Relaxed structures from a DFT study of a vacancy of C next to a vacancy of Si in SiC (P63mc)

They can include metastable forms and reference structures, such as a clean host or a free molecule. Learned potentials proposed many of the starting structures, and made any amorphous part.

A periodic cell (79 C and 79 Si atoms, charge +1, net moment 1 μB), relaxed in HSE06:
158
Lattice="-6.1558 10.6622 0 7.6948 -2.6655 -10.0772 -12.3116 -5.3311 0" pbc="T T T"
C -7.519 2.742 -8.26
C -3.096 -5.372 -8.196
C -6.171 -5.337 -8.201
C -7.687 -2.676 -8.189
C -4.614 -2.674 -8.19
C -1.545 -2.68 -8.189
C 1.537 -2.662 -8.19
C 4.608 -2.649 -8.2
C -9.216 -0.173 -8.24
C -6.14 -0.01 -8.188
C -3.071 0 -8.189
C -0.005 -0.003 -8.189
C 3.068 0.008 -8.191
C -4.598 2.664 -8.19
C -1.527 2.678 -8.19
C 1.533 2.668 -8.188
C -6.154 5.335 -8.188
C -3.076 5.336 -8.191
C 0.022 5.366 -8.195
Si -4.654 -6.201 -7.567
Si -6.151 -3.553 -7.555
Si -3.086 -3.564 -7.553
Si 0 -3.554 -7.556
Si -4.605 -0.893 -7.556
Si -1.541 -0.895 -7.558
Si 1.533 -0.886 -7.558
Si 4.595 -0.876 -7.559
Si -3.065 1.779 -7.558
Si -0.001 1.775 -7.557
Si 3.076 1.784 -7.557
Si -4.616 4.439 -7.558
Si -1.54 4.455 -7.555
Si -3.089 7.107 -7.556
Si -0.042 7.129 -7.566
Si -7.663 -0.892 -7.54
Si -6.131 1.755 -7.548
Si -7.696 4.437 -7.549
Si 1.536 4.449 -7.541
C -7.703 -6.216 -5.668
C -9.234 -3.553 -5.662
C -6.152 -3.562 -5.665
C -3.078 -3.564 -5.663
C -10.775 -0.896 -5.658
C -7.683 -0.899 -5.657
C -4.612 -0.894 -5.662
C -1.54 -0.894 -5.662
C 1.536 -0.888 -5.662
C -12.304 1.789 -5.688
C -6.144 1.769 -5.662
C -3.072 1.776 -5.663
C -0.001 1.775 -5.662
C -10.778 4.421 -5.689
C -7.691 4.439 -5.665
C -4.614 4.442 -5.664
C -1.536 4.448 -5.665
C -6.155 7.107 -5.662
C -3.079 7.111 -5.664
C -9.231 1.761 -5.464
Si -6.164 -5.336 -5.046
Si -7.691 -2.672 -5.038
Si -4.615 -2.67 -5.038
Si -1.538 -2.669 -5.039
Si -9.227 -0.031 -5.036
Si -6.15 -0.005 -5.033
Si -3.077 -0.001 -5.041
Si -0.004 -0.002 -5.044
Si 3.07 0.004 -5.039
Si -10.779 2.663 -5.035
Si -7.67 2.666 -5.043
Si -4.61 2.665 -5.04
Si -1.537 2.666 -5.042
Si 1.537 2.658 -5.037
Si -9.228 5.321 -5.047
Si -6.152 5.33 -5.041
Si -3.078 5.332 -5.04
Si 0.005 5.328 -5.045
Si -4.621 7.999 -5.039
Si -1.546 8.005 -5.045
C -7.693 -2.669 -3.152
C -4.617 -2.668 -3.151
C -12.311 0.005 -3.157
C -13.848 2.665 -3.159
C -4.616 2.667 -3.151
C -1.54 2.67 -3.15
C -12.309 5.325 -3.16
C -9.237 5.325 -3.159
C -6.157 5.331 -3.152
C -3.078 5.334 -3.153
C -9.238 -5.331 -3.146
C -10.775 -2.671 -3.143
C -9.233 -0.015 -3.139
C -6.155 -0.002 -3.147
C -3.08 0.001 -3.149
C -0.006 0.001 -3.149
C -10.778 2.666 -3.144
C -7.689 2.665 -3.144
C -7.695 7.997 -3.145
C -4.621 8 -3.146
Si -10.78 -4.447 -2.522
Si -7.69 -4.443 -2.528
Si -12.313 -1.774 -2.524
Si -9.232 -1.787 -2.513
Si -6.156 -1.779 -2.519
Si -3.082 -1.777 -2.521
Si -13.851 0.889 -2.523
Si -10.769 0.885 -2.52
Si -7.695 0.885 -2.519
Si -4.621 0.891 -2.521
Si -1.546 0.893 -2.533
Si -15.388 3.552 -2.525
Si -12.314 3.554 -2.517
Si -9.231 3.551 -2.521
Si -6.154 3.556 -2.517
Si -3.082 3.558 -2.523
Si -10.773 6.217 -2.523
Si -7.696 6.217 -2.523
Si -4.619 6.219 -2.524
Si -6.159 8.891 -2.523
C -10.786 -4.449 -0.597
C -12.314 -1.776 -0.627
C -9.237 -1.786 -0.619
C -6.158 -1.777 -0.624
C -13.851 0.889 -0.627
C -10.773 0.887 -0.625
C -7.699 0.887 -0.623
C -4.625 0.894 -0.627
C -1.557 0.9 -0.621
C -15.385 3.551 -0.633
C -12.312 3.554 -0.624
C -9.234 3.556 -0.626
C -6.159 3.559 -0.623
C -3.086 3.561 -0.628
C -13.845 6.221 -0.639
C -10.772 6.22 -0.628
C -7.696 6.225 -0.626
C -4.62 6.222 -0.63
C -9.237 8.889 -0.625
C -6.16 8.9 -0.595
Si -0.032 0.02 -0.057
Si -10.776 -2.662 -0.005
Si -7.694 -2.67 0
Si -12.311 0.003 -0.003
Si -9.236 -0.004 -0.002
Si -6.162 0 -0.002
Si -3.099 0.003 -0.012
Si -16.916 2.676 -0.008
Si -13.846 2.663 0.001
Si -10.771 2.666 -0.002
Si -7.698 2.666 -0.002
Si -4.624 2.671 -0.003
Si -1.55 2.683 -0.013
Si -15.383 5.319 -0.016
Si -12.31 5.33 -0.001
Si -9.234 5.333 -0.003
Si -6.158 5.336 0
Si -3.08 5.337 -0.002
Si -10.777 7.996 -0.004
Si -7.703 7.997 -0.006

A periodic cell (79 C and 79 Si atoms, charge -1, net moment 1 μB), relaxed in HSE06:
158
Lattice="-6.1558 10.6622 0 7.6948 -2.6655 -10.0772 -12.3116 -5.3311 0" pbc="T T T"
Si 0 -5.342 -10.07
Si -7.702 -2.655 -10.072
Si -6.167 0.006 -10.064
Si -4.627 2.668 -10.07
Si 1.546 2.669 -10.07
Si -9.225 0.006 -9.994
Si -7.696 2.653 -9.995
C -3.083 -5.354 -8.197
C -6.157 -5.345 -8.2
C -7.68 -2.679 -8.186
C -4.614 -2.668 -8.19
C -1.542 -2.675 -8.19
C 1.546 -2.656 -8.191
C 4.619 -2.657 -8.2
C -9.246 -0.098 -8.195
C -6.158 0.001 -8.186
C -3.077 -0.001 -8.19
C -0.008 -0.012 -8.189
C 3.075 0.004 -8.192
C 1.519 2.646 -8.185
C -7.619 2.723 -8.196
C -4.6 2.66 -8.185
C -1.529 2.669 -8.19
C -3.074 5.333 -8.192
C 0.016 5.345 -8.198
C -6.149 5.358 -8.185
Si -4.626 -6.212 -7.578
Si -6.154 -3.551 -7.562
Si -3.083 -3.564 -7.56
Si 0.006 -3.552 -7.56
Si -7.736 -0.856 -7.571
Si -4.63 -0.88 -7.563
Si -1.546 -0.896 -7.56
Si 1.538 -0.884 -7.56
Si 4.606 -0.881 -7.563
Si -6.204 1.798 -7.572
Si -3.077 1.782 -7.563
Si 0.001 1.769 -7.561
Si 3.078 1.789 -7.565
Si -7.684 4.392 -7.572
Si -4.624 4.438 -7.566
Si -1.534 4.449 -7.562
Si 1.586 4.456 -7.571
Si -3.081 7.105 -7.56
Si -0.01 7.113 -7.582
C -7.699 -6.218 -5.669
C -9.232 -3.556 -5.664
C -6.15 -3.563 -5.668
C -3.076 -3.56 -5.665
C -10.774 -0.904 -5.665
C -7.686 -0.899 -5.666
C -4.614 -0.892 -5.664
C -1.54 -0.893 -5.662
C 1.54 -0.888 -5.663
C -12.297 1.787 -5.694
C -6.144 1.775 -5.666
C -3.072 1.776 -5.665
C -0.001 1.77 -5.661
C -10.772 4.421 -5.694
C -7.683 4.449 -5.669
C -4.612 4.443 -5.667
C -1.534 4.444 -5.668
C -6.15 7.113 -5.662
C -3.075 7.11 -5.666
C -9.228 1.772 -5.475
Si -6.157 -5.336 -5.05
Si -9.228 -0.016 -5.067
Si -6.16 0.002 -5.051
Si -7.681 2.667 -5.068
Si -9.218 5.319 -5.056
Si 0.015 5.323 -5.057
Si -7.691 -2.664 -5.046
Si -4.615 -2.668 -5.044
Si -1.535 -2.669 -5.039
Si -3.079 -0.001 -5.044
Si -0.001 -0.003 -5.04
Si 3.074 0.005 -5.035
Si -10.764 2.659 -5.042
Si -4.618 2.663 -5.048
Si -1.536 2.664 -5.044
Si 1.54 2.661 -5.041
Si -6.154 5.33 -5.045
Si -3.076 5.329 -5.043
Si -4.616 8 -5.034
Si -1.538 8.002 -5.047
C -7.693 -2.67 -3.156
C -4.616 -2.668 -3.154
C -12.31 0.005 -3.162
C -6.154 -0.002 -3.155
C -13.85 2.666 -3.157
C -7.685 2.668 -3.15
C -4.613 2.667 -3.154
C -1.538 2.666 -3.15
C -12.309 5.325 -3.163
C -9.237 5.326 -3.162
C -6.154 5.332 -3.155
C -3.075 5.333 -3.157
C -9.236 -5.332 -3.144
C -10.773 -2.675 -3.143
C -9.233 -0.014 -3.149
C -3.077 0 -3.15
C -0.001 -0.003 -3.145
C -10.781 2.668 -3.145
C -7.692 7.997 -3.145
C -4.617 7.999 -3.143
Si -10.775 -4.45 -2.505
Si -7.692 -4.443 -2.515
Si -12.308 -1.774 -2.525
Si -9.23 -1.783 -2.518
Si -6.158 -1.778 -2.523
Si -3.08 -1.779 -2.521
Si -13.85 0.89 -2.521
Si -10.766 0.885 -2.526
Si -7.697 0.887 -2.529
Si -4.621 0.891 -2.526
Si -1.539 0.889 -2.526
Si -9.229 3.548 -2.526
Si -15.391 3.554 -2.498
Si -12.315 3.554 -2.513
Si -6.154 3.555 -2.52
Si -3.08 3.558 -2.523
Si -10.773 6.215 -2.524
Si -7.693 6.214 -2.523
Si -4.617 6.218 -2.513
Si -6.153 8.886 -2.506
C -10.786 -4.449 -0.588
C -12.313 -1.774 -0.629
C -9.235 -1.785 -0.622
C -6.157 -1.777 -0.627
C -13.852 0.891 -0.627
C -10.773 0.888 -0.628
C -7.698 0.886 -0.628
C -4.622 0.892 -0.629
C -1.549 0.894 -0.617
C -15.394 3.555 -0.614
C -12.316 3.555 -0.623
C -9.234 3.554 -0.628
C -6.157 3.555 -0.624
C -3.081 3.558 -0.629
C -13.853 6.218 -0.638
C -10.773 6.218 -0.629
C -7.695 6.219 -0.628
C -4.62 6.223 -0.636
C -9.236 8.886 -0.627
C -6.159 8.894 -0.59
Si -10.773 -2.667 0
Si -12.315 0.005 -0.003
Si -9.236 -0.006 -0.004
Si -6.16 -0.001 -0.004
Si -3.092 0 -0.011
Si -0.02 0.007 -0.019
Si -10.777 2.667 -0.003
Si -7.696 2.663 -0.003
Si -4.62 2.671 -0.004
Si -1.545 2.679 -0.011
Si -9.234 5.331 -0.002
Si -10.777 7.994 -0.005
Si -7.696 7.993 -0.001

A periodic cell (79 C and 79 Si atoms, charge -2), relaxed in HSE06:
158
Lattice="-6.1558 10.6622 0 7.6948 -2.6655 -10.0772 -12.3116 -5.3311 0" pbc="T T T"
C -6.147 -5.358 -8.196
C -3.085 -5.36 -8.196
C -7.692 -2.665 -8.186
C -4.618 -2.671 -8.193
C -1.542 -2.672 -8.188
C 1.544 -2.668 -8.19
C 4.644 -2.66 -8.199
C -9.251 0.019 -8.196
C -6.16 0.002 -8.192
C -3.08 -0.001 -8.19
C 0 -0.001 -8.193
C 3.081 -0.001 -8.193
C -7.721 2.672 -8.194
C -4.622 2.665 -8.187
C -1.539 2.67 -8.188
C 1.54 2.668 -8.193
C -6.157 5.328 -8.19
C -3.075 5.332 -8.194
C 0.02 5.351 -8.198
Si -6.151 -3.564 -7.561
Si -3.085 -3.567 -7.562
Si 0.002 -3.558 -7.557
Si -7.7 -0.881 -7.56
Si -4.621 -0.892 -7.561
Si -1.54 -0.891 -7.555
Si 1.542 -0.889 -7.56
Si 4.62 -0.891 -7.567
Si -6.169 1.776 -7.56
Si -3.08 1.778 -7.554
Si 0.002 1.778 -7.558
Si 3.078 1.776 -7.562
Si -7.696 4.441 -7.564
Si -4.617 4.444 -7.56
Si 1.539 4.445 -7.566
Si -1.532 4.454 -7.563
Si -3.064 7.107 -7.563
Si 0.002 7.109 -7.551
Si -4.617 -6.223 -7.549
Si -9.236 1.777 -7.549
C -7.695 -6.22 -5.671
C -9.235 -3.556 -5.667
C -6.157 -3.558 -5.664
C -3.081 -3.558 -5.669
C -10.772 -0.89 -5.67
C -7.697 -0.888 -5.663
C -4.62 -0.891 -5.668
C -1.539 -0.889 -5.669
C 1.538 -0.889 -5.671
C -12.303 1.78 -5.666
C -9.238 1.78 -5.662
C -6.157 1.777 -5.662
C -3.078 1.775 -5.663
C 0 1.775 -5.67
C -10.772 4.435 -5.663
C -7.691 4.444 -5.663
C -4.615 4.442 -5.662
C -1.537 4.445 -5.67
C -6.155 7.108 -5.665
C -3.073 7.107 -5.67
Si -6.165 -5.333 -5.037
Si -7.701 -2.67 -5.035
Si -4.618 -2.668 -5.036
Si -1.539 -2.663 -5.033
Si -9.239 -0.008 -5.036
Si -6.156 -0.002 -5.034
Si -3.076 -0.004 -5.031
Si 0 -0.001 -5.016
Si 3.073 -0.003 -5.034
Si -10.773 2.665 -5.024
Si -7.69 2.671 -5.036
Si -4.612 2.664 -5.032
Si -1.534 2.663 -5.033
Si 1.535 2.661 -5.033
Si -9.226 5.332 -5.036
Si -6.151 5.336 -5.031
Si -3.074 5.332 -5.033
Si 0.003 5.324 -5.039
Si -4.615 8.001 -5.033
Si -1.543 8.002 -5.039
C -9.235 -5.338 -3.163
C -10.778 -2.665 -3.163
C -4.621 -2.669 -3.151
C -12.31 0.002 -3.153
C -9.235 -0.001 -3.151
C -3.079 -0.007 -3.161
C 0 -0.001 -3.155
C -13.847 2.664 -3.153
C -1.534 2.666 -3.163
C -12.312 5.329 -3.151
C -9.232 5.33 -3.15
C -7.7 7.999 -3.162
C -4.612 8 -3.163
C -7.701 -2.669 -3.147
C -6.156 -0.001 -3.149
C -10.771 2.665 -3.145
C -7.693 2.667 -3.149
C -4.612 2.663 -3.145
C -6.153 5.336 -3.144
C -3.078 5.33 -3.149
Si -7.711 -4.451 -2.506
Si -10.783 -4.449 -2.462
Si -12.312 -1.789 -2.52
Si -9.249 -1.789 -2.506
Si -6.161 -1.781 -2.516
Si -3.071 -1.774 -2.519
Si -13.851 0.887 -2.519
Si -10.774 0.883 -2.516
Si -7.695 0.886 -2.516
Si -4.603 0.88 -2.505
Si -1.529 0.881 -2.461
Si -3.062 3.547 -2.504
Si -15.399 3.559 -2.52
Si -12.315 3.554 -2.516
Si -9.231 3.556 -2.514
Si -6.148 3.558 -2.513
Si -10.773 6.218 -2.517
Si -7.691 6.235 -2.505
Si -4.613 6.236 -2.504
Si -6.156 8.896 -2.462
C -10.644 -4.37 -0.674
C -1.662 0.955 -0.673
C -6.158 8.744 -0.674
C -12.311 -1.777 -0.63
C -6.161 -1.782 -0.623
C -9.23 -1.748 -0.614
C -13.846 0.891 -0.624
C -10.777 0.887 -0.623
C -7.702 0.897 -0.623
C -4.645 0.875 -0.614
C -9.24 3.544 -0.622
C -15.386 3.554 -0.63
C -12.309 3.552 -0.623
C -6.152 3.557 -0.622
C -3.072 3.575 -0.612
C -13.823 6.206 -0.614
C -10.765 6.215 -0.624
C -7.715 6.2 -0.614
C -4.594 6.214 -0.612
C -9.238 8.881 -0.63
Si -10.778 -2.72 -0.038
Si -7.706 -2.674 -0.012
Si -12.315 -0.016 -0.012
Si -9.234 0.004 -0.004
Si -6.163 -0.001 -0.006
Si -3.029 0.019 -0.039
Si -1.531 2.606 -0.038
Si -13.863 2.671 -0.012
Si -10.777 2.659 -0.003
Si -7.689 2.669 -0.005
Si -4.603 2.659 -0.013
Si -12.305 5.332 -0.004
Si -9.231 5.325 -0.004
Si -6.15 5.346 -0.013
Si -3.078 5.33 -0.006
Si -15.437 5.352 -0.038
Si -10.763 8.001 -0.013
Si -7.652 8.028 -0.039
Si -4.662 8.032 -0.038

A periodic cell (79 C and 79 Si atoms, charge -2), relaxed in HSE06:
158
Lattice="-6.1558 10.6622 0 7.6948 -2.6655 -10.0772 -12.3116 -5.3311 0" pbc="T T T"
Si -3.071 -0.009 -10.071
Si 0 0.007 -10.075
C -6.158 -5.328 -8.183
C -3.084 -5.333 -8.184
C -7.694 -2.664 -8.188
C -4.617 -2.666 -8.188
C -1.537 -2.667 -8.187
C 1.54 -2.664 -8.191
C 4.617 -2.665 -8.187
C -9.225 0 -8.186
C -6.147 0.002 -8.189
C -3.075 0 -8.185
C -0.002 0.008 -8.188
C 3.077 0.001 -8.189
C -10.77 2.665 -8.185
C -7.688 2.67 -8.192
C -4.592 2.68 -8.215
C -1.559 2.681 -8.21
C 1.535 2.671 -8.193
C -6.158 5.331 -8.189
C 0.004 5.332 -8.187
C -3.077 5.326 -8.046
Si -4.62 -6.223 -7.559
Si -6.155 -3.556 -7.555
Si -3.074 -3.556 -7.557
Si 0.016 -3.56 -7.566
Si -7.692 -0.887 -7.556
Si -4.612 -0.893 -7.551
Si -1.534 -0.892 -7.557
Si 1.54 -0.902 -7.565
Si 4.614 -0.902 -7.564
Si -9.231 1.778 -7.561
Si -6.144 1.787 -7.572
Si -3.076 1.785 -7.56
Si -0.007 1.784 -7.568
Si 3.073 1.775 -7.563
Si -7.684 4.453 -7.562
Si -4.574 4.482 -7.579
Si -1.58 4.483 -7.577
Si 1.53 4.453 -7.562
Si -3.077 7.061 -7.586
Si -0.012 7.103 -7.566
C -7.692 -6.215 -5.657
C -9.236 -3.554 -5.67
C -6.152 -3.555 -5.659
C -3.079 -3.556 -5.66
C -10.764 -0.889 -5.662
C -7.688 -0.89 -5.664
C -4.613 -0.896 -5.657
C -1.539 -0.89 -5.665
C 1.536 -0.885 -5.663
C -12.312 1.774 -5.66
C -9.23 1.774 -5.663
C -6.151 1.777 -5.677
C -3.078 1.781 -5.669
C -0.004 1.777 -5.669
C -10.775 4.439 -5.658
C -7.703 4.443 -5.657
C -4.642 4.427 -5.652
C -1.513 4.427 -5.65
C -6.151 7.105 -5.665
C -3.077 7.132 -5.652
Si -3.078 5.33 -5.088
Si -6.153 -5.33 -5.041
Si -7.696 -2.668 -5.037
Si -4.614 -2.673 -5.012
Si -1.531 -2.67 -5.037
Si -9.227 -0.005 -5.035
Si -6.149 0.001 -5.035
Si -3.077 0.003 -5.032
Si -0.002 -0.001 -5.038
Si 3.075 0 -5.041
Si -10.775 2.657 -5.043
Si -7.69 2.664 -5.042
Si -4.619 2.672 -5.035
Si -1.537 2.671 -5.033
Si 1.537 2.666 -5.041
Si -9.24 5.332 -5.04
Si -6.153 5.327 -5.037
Si 0.001 5.322 -5.038
Si -4.61 7.996 -5.038
Si -1.545 7.995 -5.041
C -10.775 -2.668 -3.151
C -7.697 -2.676 -3.167
C -6.148 0.002 -3.166
C -3.083 0.001 -3.164
C -10.767 2.658 -3.152
C -7.691 2.661 -3.152
C -3.077 5.33 -3.164
C -7.693 7.989 -3.166
C -9.234 -5.333 -3.149
C -4.617 -2.673 -3.113
C -12.306 -0.001 -3.144
C -9.226 -0.006 -3.146
C -0.005 -0.003 -3.147
C -13.845 2.665 -3.146
C -4.617 2.662 -3.146
C -1.541 2.658 -3.144
C -12.308 5.324 -3.133
C -9.238 5.326 -3.131
C -6.16 5.332 -3.144
C -4.619 7.999 -3.145
Si -10.778 -4.445 -2.517
Si -7.697 -4.432 -2.524
Si -12.316 -1.782 -2.516
Si -9.225 -1.787 -2.504
Si -6.169 -1.772 -2.459
Si -3.064 -1.772 -2.457
Si -13.853 0.883 -2.526
Si -10.766 0.879 -2.515
Si -7.679 0.876 -2.504
Si -4.614 0.877 -2.513
Si -1.552 0.878 -2.501
Si -12.307 3.541 -2.521
Si -9.228 3.543 -2.522
Si -15.389 3.551 -2.519
Si -6.152 3.554 -2.519
Si -3.079 3.555 -2.523
Si -10.774 6.221 -2.519
Si -7.693 6.234 -2.522
Si -4.613 6.22 -2.526
Si -6.166 8.879 -2.503
C -6.304 -1.699 -0.688
C -9.09 8.958 -0.685
C -10.766 -4.444 -0.622
C -12.322 -1.769 -0.621
C -9.269 -1.791 -0.614
C -13.849 0.893 -0.625
C -10.769 0.889 -0.621
C -7.702 0.921 -0.616
C -4.616 0.89 -0.626
C -1.532 0.915 -0.612
C -15.369 3.556 -0.622
C -12.291 3.557 -0.629
C -9.248 3.568 -0.63
C -6.158 3.561 -0.623
C -3.083 3.56 -0.624
C -13.823 6.23 -0.635
C -7.72 6.233 -0.632
C -4.62 6.222 -0.625
C -6.12 8.874 -0.613
Si -10.785 -2.664 0.001
Si -7.655 -2.627 -0.013
Si -6.148 -0.051 -0.017
Si -3.083 -0.053 -0.017
Si -12.309 0 -0.002
Si -9.22 -0.009 -0.004
Si -0.007 -0.007 -0.005
Si -16.915 2.67 -0.001
Si -13.843 2.668 0
Si -4.618 2.651 -0.006
Si -1.542 2.669 -0.001
Si -15.375 5.335 -0.003
Si -12.3 5.333 -0.016
Si -9.235 5.333 -0.008
Si -6.167 5.335 -0.004
Si -3.082 5.33 -0.002
Si -7.734 8.037 -0.011
